Relaxed structures: P21/m TaSe3(001) on R-3m HgIn(01-12)

1 cell of TaSe3(001) on 2 of HgIn(01-12), with [010] along [2-1-10]; the film is strained by +4.4% and −2.5% in the plane and +0.6% along its normal. The learned potential PET-MAD placed the film on the substrate, for up to three pairs of terminations. DFT then relaxed up to 6 Å on each side of the interface, with the rest of the substrate held and the rest of the film rigid, and the same atoms of each slab alone.

The interface (10 Hg, 10 In, 24 Se and 8 Ta atoms), relaxed in r2SCAN+rVV10:
52
Lattice="3.67 0 0 0 9.6322 0 0 0 46.08" pbc="T T F"
Hg 0.014 4.582 6.503
Hg 0.014 9.398 6.503
In 1.849 2.176 6.823
In 1.849 6.992 6.823
Hg 1.824 0.672 9.466
Hg 1.824 5.488 9.466
In 3.664 3.109 9.552
In 3.664 7.925 9.552
Hg 0 2.019 12.311
In 1.835 4.428 12.311
Hg 0 6.836 12.311
In 1.835 9.244 12.311
In 0.035 0.842 14.99
Hg 1.898 3.313 15.045
In 0.048 5.786 15.145
Hg 1.879 8.117 15.311
In 1.803 2.111 17.873
Hg 3.658 4.579 18.032
Hg 3.669 9.337 18.049
In 1.828 7.007 18.532
Se 1.927 2.262 20.625
Se 1.933 8.652 21.247
Se 0.103 5.887 21.488
Ta 0.098 0.86 21.931
Ta 1.937 6.743 23.22
Se 1.935 1.801 23.555
Se 0.103 4.912 23.905
Se 0.102 8.578 23.925
Se 1.938 6.92 25.989
Se 1.935 0.96 26.065
Se 0.103 4.113 26.423
Ta 0.1 8.742 26.678
Ta 1.939 5.046 28.093
Se 1.939 0.046 28.375
Se 0.101 6.916 28.666
Se 0.104 3.448 29.208
Se 1.937 5.418 30.868
Se 1.94 1.95 31.407
Se 0.104 8.821 31.699
Ta 0.101 3.823 31.984
Ta 1.937 0.129 33.394
Se 1.937 4.75 33.661
Se 0.104 7.916 34.007
Se 0.102 1.948 34.086
Se 1.939 0.25 36.135
Se 1.939 3.921 36.249
Se 0.104 7.023 36.517
Ta 0.103 2.075 36.825
Ta 1.941 7.991 38.156
Se 1.939 2.943 38.527
Se 0.102 0.217 38.806
Se 0.096 6.827 39.581

The strained slab of P21/m TaSe3(001) alone (24 Se and 8 Ta atoms), relaxed in r2SCAN+rVV10:
32
Lattice="3.67 0 0 0 9.6322 0 0 0 33.6" pbc="T T F"
Se 1.942 2.037 7.207
Se 1.944 8.66 8.012
Se 0.109 5.99 8.283
Ta 0.108 0.887 8.645
Ta 1.945 6.786 9.998
Se 1.944 1.845 10.297
Se 0.11 4.954 10.624
Se 0.109 8.63 10.695
Se 1.947 6.97 12.748
Se 1.944 1.01 12.824
Se 0.113 4.163 13.182
Ta 0.109 8.792 13.437
Ta 1.949 5.096 14.852
Se 1.949 0.095 15.134
Se 0.11 6.966 15.425
Se 0.113 3.498 15.967
Se 1.946 5.468 17.627
Se 1.949 2 18.166
Se 0.113 8.871 18.458
Ta 0.111 3.873 18.744
Ta 1.946 0.178 20.153
Se 1.946 4.8 20.421
Se 0.111 1.997 20.846
Se 0.113 7.965 20.766
Se 1.948 0.3 22.895
Se 1.948 3.97 23.008
Se 0.113 7.073 23.277
Ta 0.112 2.124 23.585
Ta 1.95 8.04 24.915
Se 1.948 2.993 25.286
Se 0.111 0.267 25.565
Se 0.105 6.876 26.34
